Relaxed surfaces of Al4Bi2Sb3In (R3m)

Miller indices refer to the conventional cell with roughly a = 4.4 Å, c = 53.9 Å. A slab's termination, or an adsorbate's site, needn't be the most stable one. Unless it was free, the lattice is the bulk crystal's, which may come from another functional.

A (11-20) slab (20 Al, 10 Bi, 5 In and 15 Sb atoms), relaxed in r2SCAN+rVV10:
50
Lattice="7.7141 0 0 2.5714 18.2111 0 0 0 23.3675" pbc="T T F"
Sb 2.691 10.034 6.769
Bi 7.809 2.788 6.904
Bi 5.234 6.458 6.88
Sb 7.75 13.941 7.079
Sb 5.179 17.405 7.109
In 8.019 11.199 7.641
Al 2.861 7.549 7.685
Al 5.452 3.875 7.753
Al 0.289 0.242 7.867
Al 5.416 14.897 7.891
Al 1.146 3.583 9.338
Al 6.267 7.219 9.331
In 3.696 10.88 9.297
Bi 1.162 6.343 9.432
Sb 6.312 9.885 9.401
Al 8.853 14.605 9.432
Al 6.307 18.122 9.436
Bi 3.737 2.666 9.464
Sb 3.692 13.717 9.506
Sb 8.874 17.287 9.524
Bi 7.657 2.728 11.684
Al 5.046 3.62 11.684
Bi 5.068 6.375 11.684
Al 2.458 7.258 11.684
Sb 2.488 9.927 11.684
In 7.579 10.931 11.684
Sb 7.607 13.772 11.684
Al 5.026 14.582 11.684
Sb 5.055 17.285 11.684
Al 10.207 18.174 11.684
Sb 8.874 17.287 13.844
Bi 3.737 2.666 13.903
Bi 1.162 6.343 13.936
Sb 3.692 13.717 13.861
Al 8.853 14.605 13.935
Al 6.307 18.122 13.932
Al 1.146 3.583 14.029
Al 6.267 7.219 14.036
Sb 6.312 9.885 13.966
In 3.696 10.88 14.07
Al 0.289 0.242 15.5
Al 5.416 14.897 15.477
Al 5.452 3.875 15.614
Al 2.861 7.549 15.682
In 8.019 11.199 15.726
Sb 7.75 13.941 16.289
Sb 5.179 17.405 16.259
Bi 7.809 2.788 16.464
Bi 5.234 6.458 16.488
Sb 2.691 10.034 16.599

A (0 1 -1 20) slab (20 Al, 10 Bi, 5 In and 15 Sb atoms), relaxed in r2SCAN+rVV10 with the first 10 atoms held:
50
Lattice="4.4537 0 0 0 31.5093 0 0 0 23.5594" pbc="T T F"
Al 2.227 3.211 11.705
Bi 0 7.944 11.715
Al 2.227 9.53 11.73
Bi 0 14.262 11.738
Sb 0 20.529 11.688
Sb 0 1.675 11.761
Al 2.227 15.848 11.752
In 2.227 22.182 11.798
Al 2.227 28.49 11.807
Sb 0 26.96 11.871
Sb 0 26.738 6.844
Bi 0 14.08 6.968
Bi 0 20.409 6.971
Sb 0 7.698 7.145
Sb 0 1.431 7.215
In 2.227 28.135 7.728
Al 2.227 15.394 7.84
Al 2.227 21.731 7.834
Al 2.227 8.956 7.9
Al 2.227 2.692 7.958
Al 0 12.762 9.398
Al 0 19.114 9.409
In 0 25.494 9.409
Sb 2.227 4.808 9.539
Al 0 6.335 9.451
Bi 2.227 11.151 9.491
Bi 2.227 17.502 9.546
Sb 2.227 23.783 9.472
Al 0 0.129 9.561
Sb 2.227 30.122 9.686
Bi 2.227 4.835 13.932
Sb 2.227 30.16 13.928
Al 0 0.181 14.015
Al 0 6.451 14.049
Bi 2.227 11.114 13.954
Sb 2.227 17.344 13.967
Sb 2.227 23.925 14.049
Al 0 12.718 14.068
In 0 19.045 14.103
Al 0 25.442 14.095
Al 2.227 28.104 15.574
Al 2.227 2.736 15.653
Al 2.227 9.01 15.671
Al 2.227 21.836 15.656
In 2.227 15.216 15.754
Sb 0 26.868 16.365
Bi 0 1.411 16.499
Bi 0 7.689 16.526
Sb 0 13.759 16.539
Sb 0 20.615 16.464

A (11-23) slab (20 Al, 10 Bi, 5 In and 15 Sb atoms), relaxed in r2SCAN+rVV10 with the first 20 atoms held:
50
Lattice="7.7141 0 0 -1.2857 18.3467 0 0 0 25.3852" pbc="T T F"
Bi 0 2.177 10.644
Al 5.143 3.1 10.757
Bi 5.143 5.82 11.089
Al 2.571 6.742 11.202
Sb 2.571 9.375 11.524
In 0 10.413 11.651
Sb 0 13.213 11.993
Al 5.143 14.039 12.094
Sb 5.143 16.694 12.419
Al 2.571 17.53 12.521
Bi 3.857 1.907 12.854
Al 1.286 2.829 12.967
Bi 1.286 5.55 13.3
Al 6.428 6.471 13.412
Sb 6.428 9.105 13.734
In 3.857 10.142 13.861
Sb 3.857 12.942 14.204
Al 1.286 13.769 14.305
Sb 1.286 16.424 14.629
Al 6.428 17.26 14.732
Sb 0.217 13.869 7.465
Sb 5.316 17.322 7.887
In 0.925 11.174 8.098
Bi 4.132 2.605 8.204
Al 5.59 14.733 8.372
Bi 1.614 6.272 8.609
Al 3.004 18.288 8.784
Al 1.765 3.582 9.136
Sb 6.387 9.677 9.084
In 3.621 10.632 9.212
Al 6.902 7.099 9.471
Sb 3.842 13.415 9.847
Al 1.287 14.325 9.872
Sb 1.261 16.96 10.271
Al 6.406 17.787 10.292
Bi -0.027 1.653 15.068
Al 5.071 2.478 15.259
Bi 4.998 5.207 15.406
Al 2.481 6.3 15.687
Al 5.566 13.935 15.972
Sb 2.818 8.908 16.211
In -0.254 10.017 16.249
Al 2.941 17.486 16.402
Sb 0.174 12.826 16.582
Al 1.589 2.824 16.916
Sb 5.283 16.359 16.987
Al 6.546 6.461 17.216
Bi 3.962 1.58 17.626
Sb 5.342 8.766 17.906
Bi 1.265 5.347 18.008

A (10-14) slab (24 Al, 12 Bi, 6 In and 18 Sb atoms), relaxed in r2SCAN+rVV10 with the first 20 atoms held:
60
Lattice="8.9075 0 0 0 18.9233 0 0 0 24.8788" pbc="T T F"
Al 2.227 13.786 10.942
Al 6.681 13.786 10.942
Sb 0 8.915 10.981
Sb 4.454 8.915 10.981
Bi 2.227 1.587 11.715
Bi 6.681 1.587 11.715
Al 0 6.362 11.702
Al 4.454 6.362 11.702
Sb 0 13.334 12.405
Sb 4.454 13.334 12.405
Al 2.227 17.869 12.461
Al 6.681 17.869 12.461
Bi 2.227 5.818 13.192
Bi 6.681 5.818 13.192
In 0 10.619 13.172
In 4.454 10.619 13.172
Al 2.227 3.18 13.937
Al 6.681 3.18 13.937
Sb 0 17.409 13.927
Sb 4.454 17.409 13.927
Sb 2.996 7.95 7.024
Sb 5.906 7.952 7.018
Bi 5.12 0.254 7.717
Bi 8.235 0.283 7.72
Al 4.472 14.004 8.316
Al 8.89 14.025 8.32
Al 2.384 5.842 8.493
Al 6.517 5.847 8.487
Sb 2.223 12.446 8.589
Sb 6.685 12.418 8.598
Al 4.531 16.647 8.822
Al 8.828 16.674 8.831
In 2.261 9.526 9.324
In 6.649 9.513 9.326
Bi 8.902 4.728 9.383
Bi 4.453 4.464 9.592
Al 8.853 1.773 10.041
Al 4.499 1.629 10.086
Sb 2.226 16.412 10.257
Sb 6.678 16.317 10.38
Al 0.019 14.821 14.569
Al 4.473 14.788 14.59
Sb 2.228 10.13 14.841
Sb 6.685 10.209 14.845
Bi 0.009 2.315 15.439
Bi 4.446 2.31 15.445
Al 2.176 7.529 15.442
Al 6.672 7.591 15.402
Sb 6.707 14.262 16.039
Al 4.439 4.859 16.127
Al 8.905 4.873 16.092
Sb 2.231 14.29 16.069
Al 4.435 17.344 16.547
Al 8.886 17.353 16.546
In 0.661 11.746 16.798
Bi 4.442 7.261 17.12
Bi 8.86 7.238 17.165
In 6.599 11.563 17.656
Sb 2.201 16.585 17.847
Sb 6.665 16.555 17.832
